Computed properties of LaLu2TaO7 (Cmcm)

The starting structure is a guess, made by putting other elements into another crystal's structure, and relaxing or resizing it with learned potentials.

The geometry is from r2SCAN (VASP, 520 eV cutoff) under symmetry constraints. Single-point runs followed with the hybrid HSE06 (VASP). Values from PBEsol (VASP) follow a separate relaxation.

Computing times, on virtual CPUs of a shared Intel Xeon server
Method | k-points | One run
r2SCAN (VASP) | 4×4×3 | 5.4 min on 16 CPUs
PBEsol (VASP) | 4×4×3 | 4.8 min on 8 CPUs
SCAN+rVV10 (VASP) | 4×4×3 | 7.9 min on 6 CPUs
HSE06 (VASP) | 2×2×2 | 22 min on 16 CPUs
r2SCAN0 (VASP) | 2×2×2 | 17 min on 16 CPUs
HSE06+BSE (VASP) | 4×4×3 | 46 min on 16 CPUs
One run is the wall time to compute the 22-atom cell from scratch, at fixed geometry with those k-points, plus any analysis of its bands, orbitals and charges, which differs between methods. The time of a method with +BSE in its name includes its semilocal bands and screening, but not the run whose gap it borrows.

Optical values are for the mean permittivity over polarisations, from direct transitions, broadened by 0.1 eV or more, and lack excitons, local fields and phonons. They have a k-mesh of their own (6×6×4), which can leave them a few per cent off. For HSE06 they come from the transitions of r2SCAN, all moved by the difference between the direct gaps, which can jump by a few tenths of an eV where that gap changes its k-point or its bands. The onset of absorption is not the band gap. In tests on known crystals, it was typically 23% too low in PBEsol and 8% too low in r2SCAN, but 9% too high with the hybrid HSE06. In tests on transparent crystals, the index at 589 nm was typically 11% too high in PBEsol and 6% too high in r2SCAN, and 3 or 4% off with the hybrid HSE06.

The crystal is orthorhombic, Cmcm (No. 63), with a = 7.480 Å, b = 10.467 Å, c = 7.533 Å. Its sites are O 4c (0, 0.1472, 3/4), 4c (0, 0.5657, 1/4), 4c (0, 0.1418, 1/4), 16h (0.193, 0.3727, 0.034); La 4a (0, 0, 0); Lu 8g (0.267, 0.2343, 1/4); Ta 4b (0, 1/2, 0).

Property | Method and value
Band gap (eV) | r2SCAN gives 3.96, HSE06 gives 5.12, PBEsol gives 3.42
Formation energy (eV/atom) | r2SCAN gives −3.738, PBEsol gives −3.491
Volume per atom (Å³) | r2SCAN gives 13.40, PBEsol gives 13.19
Onset of strong absorption (10 per μm), in eV | r2SCAN gives 4.76, HSE06 gives 5.91, PBEsol gives 4.21
Reflectance at 589 nm (%) | r2SCAN gives 13.6, HSE06 gives 11.8, PBEsol gives 15.9
Refractive index at 589 nm | r2SCAN gives 2.17, HSE06 gives 2.05, PBEsol gives 2.33

In r2SCAN the gap is indirect; the valence edge is mainly O p; the conduction edge is mainly Ta d. mBJ in the program VASP has no result, as it failed a test of convergence. Excitons were added by the Bethe-Salpeter equation (HSE06+BSE, in VASP), on PBEsol bands moved rigidly to the gap of HSE06. The equation's k-mesh and limited bands can put its refractive index 5% off, or 10% near the absorption edge. HSE06's gap is often 1 to 3 eV too narrow in a wide-gap crystal, and about 1 eV in a thin film, which puts the excitons too low by as much, and an index up to 15% too high. In HSE06+BSE, the mean refractive index at 589 nm is 2.16.

At 0 K, the machine-learned potential SevenNet-0+D3(BJ) finds no imaginary vibration at the zone centre.